Relaxed point defects in TaNb2W2 (Cmcm)

Each is one defect in a periodic cell, named by the atoms that it adds and removes. Nearby atoms may have rearranged, and its site needn't be the most stable one. Unless it was free, the lattice is the bulk crystal's, which may come from another functional.

Cs in place of one Ta atom (CsNb24Ta11W24), relaxed in r2SCAN:
60
Lattice="-9.7071 0 0 3.2357 0 9.198 8.0893 11.445 0" pbc="T T T"
W -8.056 1.087 1.147
Nb 1.661 5.841 1.148
W 3.248 8.037 1.149
Nb 1.623 10.296 1.149
W -4.849 1.117 1.15
W -1.642 1.083 1.155
Ta -6.419 3.363 1.152
Ta -3.282 3.361 1.151
Cs 0.003 3.624 1.154
Nb -4.848 5.785 1.151
Nb -1.657 5.84 1.151
W -3.238 8.044 1.153
W 0.002 8.046 1.151
Nb -1.612 10.304 1.152
Nb 4.856 10.293 1.152
Nb -3.228 1.123 3.45
Nb 3.242 5.672 3.445
Nb -6.468 1.127 3.452
Nb 0.005 1.121 3.457
W -4.848 3.4 3.459
W -1.653 3.405 3.503
W 1.662 3.404 3.507
Nb -3.237 5.669 3.455
Nb 0.003 5.708 3.506
Ta -1.619 8.073 3.461
Ta 1.627 8.075 3.456
Ta 4.854 8.06 3.456
W 0.005 10.312 3.455
W 3.239 10.308 3.455
W 6.478 10.305 3.456
W -4.848 1.118 5.748
Ta 3.244 3.373 5.748
Nb 4.859 5.781 5.734
W 0.004 8.037 5.748
Nb 4.858 10.297 5.747
Nb 8.094 10.305 5.746
W -1.611 1.118 5.752
W 1.624 1.119 5.752
Ta -3.231 3.375 5.751
Ta 0.003 3.373 5.753
Nb -1.614 5.784 5.766
Nb 1.62 5.787 5.751
W 3.239 8.033 5.751
W 6.475 8.037 5.751
Nb 1.622 10.31 5.757
Nb -3.233 1.126 8.048
Nb 0.008 1.124 8.05
Nb 3.242 1.12 8.046
W -1.615 3.4 8.041
W 1.582 3.406 7.994
W 4.896 3.402 8
Nb 3.239 5.706 7.993
Nb 6.478 5.67 8.048
Ta 1.618 8.074 8.044
Ta 4.862 8.071 8.04
Ta 8.092 8.063 8.043
W 3.241 10.31 8.043
W 6.477 10.309 8.043
W 9.712 10.305 8.048
Nb 0 5.671 8.055

Cs in place of one Nb atom (CsNb23Ta12W24), relaxed in r2SCAN:
60
Lattice="-9.7071 0 0 3.2357 0 9.198 8.0893 11.445 0" pbc="T T T"
W -4.852 1.126 1.147
Ta -6.445 3.325 1.148
Ta -3.237 3.371 1.15
Nb -4.834 5.768 1.146
W 3.286 8.119 1.147
Nb 1.615 10.326 1.149
Nb 4.862 10.324 1.148
W -8.091 1.123 1.151
W -1.619 1.132 1.152
Ta -0.019 3.32 1.153
Nb -1.636 5.762 1.151
Cs 1.619 5.895 1.153
W -3.235 8.035 1.15
W -0.052 8.107 1.152
Nb -1.626 10.317 1.151
W -4.856 3.408 3.449
Nb -3.24 5.667 3.436
Nb -6.466 1.13 3.463
Nb -3.236 1.143 3.458
Nb -0.003 1.126 3.461
W -1.614 3.403 3.453
W 1.619 3.366 3.471
Nb -0.024 5.641 3.498
Nb 3.261 5.642 3.482
Ta -1.623 8.067 3.454
Ta 1.615 8.098 3.475
Ta 4.851 8.069 3.451
W -0.001 10.322 3.463
W 3.238 10.328 3.455
W 6.47 10.315 3.451
W -1.617 1.127 5.747
W 1.618 1.127 5.747
Ta -3.233 3.38 5.744
Ta 3.239 3.376 5.749
Nb 1.613 5.77 5.738
W 3.234 8.032 5.748
W 6.471 8.034 5.743
Nb 1.617 10.3 5.749
Nb 4.852 10.304 5.746
W -4.854 1.13 5.753
Ta 0.002 3.378 5.754
Nb -1.618 5.777 5.75
Nb 4.857 5.775 5.758
W -0.004 8.033 5.755
Nb 8.088 10.304 5.751
Nb -3.232 1.131 8.035
Nb 0.001 1.142 8.039
Nb 3.231 1.125 8.039
W -1.62 3.407 8.045
W 1.622 3.406 8.049
W 4.856 3.366 8.027
Nb 3.212 5.645 8.009
Nb 6.496 5.639 8.005
Ta 1.617 8.064 8.045
Ta 4.85 8.099 8.021
Ta 8.091 8.073 8.045
W 3.235 10.32 8.038
W 6.472 10.329 8.036
W 9.706 10.314 8.047
Nb 0.004 5.665 8.061

Cs in place of one W atom (CsNb24Ta12W23), relaxed in r2SCAN:
60
Lattice="-9.7071 0 0 3.2357 0 9.198 8.0893 11.445 0" pbc="T T T"
Nb -4.849 5.762 1.149
Cs 0.008 7.791 1.149
W 3.286 8.055 1.149
Nb 1.643 10.351 1.147
W -8.087 1.133 1.151
W -4.854 1.127 1.151
W -1.606 1.134 1.152
Ta -6.451 3.356 1.15
Ta -3.247 3.352 1.152
Ta 0.008 3.376 1.152
Nb -1.704 5.681 1.156
Nb 1.716 5.688 1.15
W -3.276 8.053 1.153
Nb 4.858 10.323 1.151
Nb -1.643 10.356 1.154
Nb 3.245 5.666 3.45
Nb -3.232 1.146 3.46
Nb -6.467 1.157 3.459
Nb 0.003 1.156 3.459
W -4.851 3.413 3.456
W -1.613 3.407 3.461
W 1.623 3.415 3.46
Nb -3.232 5.658 3.455
Nb 0.008 5.659 3.489
Ta -1.68 8.099 3.524
Ta 1.694 8.098 3.529
Ta 4.858 8.074 3.458
W 0.002 10.349 3.467
W 3.241 10.336 3.451
W 6.478 10.333 3.452
W 1.622 1.142 5.742
Ta -3.232 3.379 5.748
Ta 0.006 3.388 5.749
Nb 4.857 5.769 5.732
W 0 8.045 5.748
W 6.476 8.043 5.749
Nb 1.62 10.334 5.75
Nb 4.856 10.327 5.74
W -4.851 1.142 5.758
W -1.614 1.143 5.751
Ta 3.238 3.392 5.755
Nb -1.612 5.769 5.768
Nb 1.622 5.771 5.753
W 3.244 8.048 5.754
Nb 8.092 10.328 5.759
Nb 0.006 1.147 8.041
Nb -3.234 1.155 8.04
Nb 3.237 1.156 8.041
W -1.613 3.412 8.044
W 1.62 3.408 8.043
W 4.859 3.413 8.039
Nb 3.241 5.658 8.014
Nb 6.479 5.664 8.044
Ta 1.549 8.1 7.977
Ta 4.924 8.099 7.972
Ta 8.094 8.076 8.042
W 3.238 10.348 8.032
W 6.472 10.336 8.048
W 9.709 10.335 8.048
Nb 0.001 5.661 8.052
